Relaxed structures: R3m InSe(0001) on P21/c BaO2H2(001)

4 cells of InSe(0001) on 1 of BaO2H2(001), with [10-10] along [100]; the film is strained by −3.1% and −3.9% in the plane and +2.2% along its normal. The learned potential PET-MAD placed the film on the substrate, for up to three pairs of terminations. DFT then relaxed up to 6 Å on each side of the interface, with the rest of the substrate held and the rest of the film rigid, and the same atoms of each slab alone.

The interface (16 Ba, 32 H, 24 In, 32 O and 24 Se atoms), relaxed in r2SCAN+rVV10:
128
Lattice="6.6983 0 0 0 7.7902 0 0 0 56" pbc="T T F"
Ba 0.296 3.865 6.823
H 3.626 4.012 6.993
O 2.831 3.449 7.09
H 2.412 5.718 7.086
O 5.083 5.296 7.281
O 5.992 1.445 7.381
Ba 3.433 0.975 7.454
O 1.814 6.317 7.553
H 0.137 1.226 7.81
H 4.5 5.841 7.83
H 3.015 6.612 8.731
H 5.286 2.004 9.154
O 3.842 6.791 9.249
O 1.494 1.167 9.303
Ba 6.557 6.752 9.321
H 1.089 2.044 9.402
H 6.119 3.701 9.464
O 0.354 3.96 9.489
O 4.639 2.253 9.836
Ba 2.958 4.277 9.99
Ba 3.236 0.403 11.371
O 1.503 6.209 11.528
O 5.846 0.046 11.884
H 5.089 6.041 11.878
H 0.059 7.479 11.907
Ba 6.333 2.765 12.02
O 4.71 5.148 12.005
H 0.907 5.743 12.14
O 2.302 2.829 12.227
H 3.117 2.742 12.781
H 6.002 5.048 13.205
H 1.514 2.047 13.846
O 0.118 4.962 13.759
O 4.409 2.642 13.981
Ba 2.786 5.025 13.966
H 2.362 0.311 14.079
H 4.03 1.75 14.108
O 3.273 7.744 14.102
O 0.907 1.574 14.447
Ba 5.877 7.395 14.669
Ba 6.188 3.5 15.94
O 4.459 5.469 16.161
O 2.094 3.849 16.506
H 3.004 4.206 16.529
H 1.336 5.645 16.5
Ba 2.58 1.13 16.642
O 0.957 6.537 16.628
O 5.248 1.067 16.849
H 3.852 5.943 16.763
H 6.063 1.153 17.404
H 2.249 6.637 17.828
O 3.064 6.724 18.382
H 4.46 1.848 18.469
O 0.657 1.253 18.604
Ba 5.732 6.66 18.589
H 0.278 2.146 18.731
H 5.308 3.584 18.702
O 6.219 3.941 18.725
O 3.858 2.304 19.083
Ba 2.132 4.291 19.249
Ba 2.409 0.389 20.626
O 0.727 6.163 20.781
O 5.051 0.019 21.057
H 5.971 7.487 21.078
H 4.295 5.921 21.173
Ba 5.537 2.812 21.303
O 3.891 5.053 21.337
O 1.506 2.897 21.379
H 0.118 5.806 21.452
H 2.331 2.685 21.888
H 5.249 5.029 22.739
H 0.881 1.926 22.926
O 3.558 2.325 22.989
Ba 1.978 4.84 23.173
O 6.115 5.164 23.162
O 0.304 1.311 23.397
H 3.017 1.697 23.489
O 2.55 7.337 23.531
H 1.737 0.088 23.614
Ba 5.1 7.599 23.665
Se 0.615 3.28 26.385
Se 3.974 5.243 26.434
Se 0.631 7.177 26.443
Se 3.954 1.385 26.498
In 6.228 1.347 27.784
In 2.809 3.333 27.803
In 6.234 5.215 27.776
In 2.871 7.187 27.79
In 6.218 1.347 30.564
In 2.862 3.296 30.574
In 6.21 5.237 30.559
In 2.861 7.185 30.566
Se 3.971 1.345 31.91
Se 0.622 3.292 31.91
Se 3.971 5.24 31.91
Se 0.622 7.188 31.91
Se 1.738 1.35 35.064
Se 5.088 3.297 35.064
Se 1.738 5.245 35.064
Se 5.088 7.192 35.064
In 3.977 1.349 36.408
In 0.628 3.297 36.408
In 3.977 5.244 36.408
In 0.628 7.192 36.408
In 3.977 1.344 39.187
In 0.627 3.292 39.187
In 3.977 5.239 39.187
In 0.627 7.187 39.187
Se 1.739 1.345 40.532
Se 5.088 3.292 40.532
Se 1.739 5.24 40.532
Se 5.088 7.188 40.532
Se 6.204 1.35 43.686
Se 2.855 3.297 43.686
Se 6.204 5.245 43.686
Se 2.855 7.192 43.686
In 1.744 1.349 45.03
In 5.093 3.297 45.03
In 1.744 5.244 45.03
In 5.093 7.192 45.03
In 1.753 1.345 47.81
In 5.102 3.292 47.81
In 1.753 5.24 47.81
In 5.102 7.188 47.81
Se 6.212 1.344 49.156
Se 2.863 3.291 49.156
Se 6.212 5.239 49.156
Se 2.863 7.186 49.156

The strained slab of R3m InSe(0001) alone (24 In and 24 Se atoms), relaxed in r2SCAN+rVV10:
48
Lattice="6.6983 0 0 0 7.7902 0 0 0 35.84" pbc="T T F"
Se 4 1.318 6.565
Se 0.651 3.266 6.565
Se 4 5.213 6.565
Se 0.651 7.161 6.565
In 6.239 1.318 7.912
In 2.89 3.265 7.911
In 6.239 5.213 7.911
In 2.89 7.161 7.911
In 6.23 1.322 10.688
In 2.882 3.269 10.688
In 6.23 5.217 10.688
In 2.882 7.165 10.688
Se 3.991 1.323 12.029
Se 0.642 3.27 12.029
Se 3.991 5.218 12.029
Se 0.642 7.165 12.029
Se 1.758 1.328 15.183
Se 5.107 3.275 15.183
Se 1.758 5.223 15.183
Se 5.107 7.17 15.183
In 3.996 1.327 16.527
In 0.647 3.275 16.527
In 3.996 5.222 16.527
In 0.647 7.17 16.527
In 3.996 1.322 19.306
In 0.647 3.27 19.306
In 3.996 5.217 19.306
In 0.647 7.165 19.306
Se 1.758 1.323 20.652
Se 5.107 3.27 20.652
Se 1.758 5.218 20.652
Se 5.107 7.165 20.652
Se 6.223 1.328 23.806
Se 2.874 3.275 23.806
Se 6.223 5.223 23.806
Se 2.874 7.17 23.806
In 1.763 1.327 25.149
In 5.112 3.275 25.149
In 1.763 5.222 25.149
In 5.112 7.17 25.149
In 1.772 1.323 27.929
In 5.121 3.27 27.929
In 1.772 5.218 27.929
In 5.121 7.165 27.929
Se 6.231 1.322 29.275
Se 2.882 3.269 29.275
Se 6.231 5.217 29.275
Se 2.882 7.164 29.275
